Relaxed structures from a DFT study of the gas-phase silylation Rh(cod)Cp + SiH4 → Rh(SiH3)(cod) + CpH; cod: 1,5-cyclooctadiene

They can include metastable forms and fragments. Learned potentials proposed many of the starting structures.

The products' complex (13 C, 21 H, 1 Rh and 1 Si atoms, singlet), relaxed in ωB97X-D3(BJ):
36
pbc="F F F"
Rh -0.537 0.104 0.159
C 0.93 1.391 -0.81
H 0.445 2.356 -0.984
C 0.589 0.348 -1.689
H -0.114 0.578 -2.496
C 1.529 -0.812 -1.958
H 1.018 -1.522 -2.621
H 2.406 -0.443 -2.521
C 1.982 -1.545 -0.679
H 2.057 -2.621 -0.892
H 2.996 -1.226 -0.388
C 1.058 -1.36 0.524
H 0.612 -2.279 0.914
C 1.181 -0.301 1.435
H 0.804 -0.497 2.445
C 2.169 0.846 1.341
H 1.827 1.631 2.035
H 3.164 0.526 1.706
C 2.262 1.441 -0.069
H 3.029 0.919 -0.662
H 2.601 2.487 -0.003
C -3.24 0.158 0.545
H -4.128 0.627 1.018
C -2.144 -0.216 1.542
H -2.219 -1.059 2.234
C -1.469 1.015 1.889
H -0.903 1.228 2.796
C -1.608 1.878 0.773
H -1.17 2.871 0.674
C -2.362 1.145 -0.222
H -2.644 1.583 -1.182
Si -1.443 -1.769 -0.979
H -3.591 -0.686 -0.064
H -2.313 -2.639 -0.123
H -2.31 -1.41 -2.149
H -0.463 -2.748 -1.54

An intermediate (13 C, 21 H, 1 Rh and 1 Si atoms, singlet), relaxed in ωB97X-D3(BJ):
36
pbc="F F F"
Rh 0.413 -0.738 0.11
C -1.499 -1.538 -0.538
H -1.464 -2.603 -0.282
C -0.819 -1.15 -1.687
H -0.308 -1.951 -2.225
C -1.097 0.097 -2.516
H -2.17 0.331 -2.477
H -0.881 -0.134 -3.57
C -0.254 1.315 -2.103
H -0.718 2.245 -2.48
H 0.731 1.252 -2.59
C -0.021 1.449 -0.615
H 0.892 1.977 -0.33
C -0.93 1.194 0.376
H -0.652 1.509 1.382
C -2.372 0.772 0.167
H -2.756 1.197 -0.771
H -2.982 1.216 0.969
C -2.57 -0.753 0.191
H -3.563 -1.016 -0.219
H -2.576 -1.095 1.239
C 1.202 1.316 2.848
H 0.979 2.29 3.29
C 0.568 0.063 3.216
H -0.185 -0.056 3.999
C 1.103 -0.95 2.45
H 0.923 -2.019 2.58
C 2.024 -0.355 1.475
H 2.95 -0.879 1.213
C 2.082 1.07 1.828
H 2.716 1.803 1.325
Si 2.212 -0.925 -1.281
H 3.319 -1.834 -0.873
H 1.016 -2.171 -0.007
H 1.848 -1.355 -2.664
H 2.839 0.425 -1.429
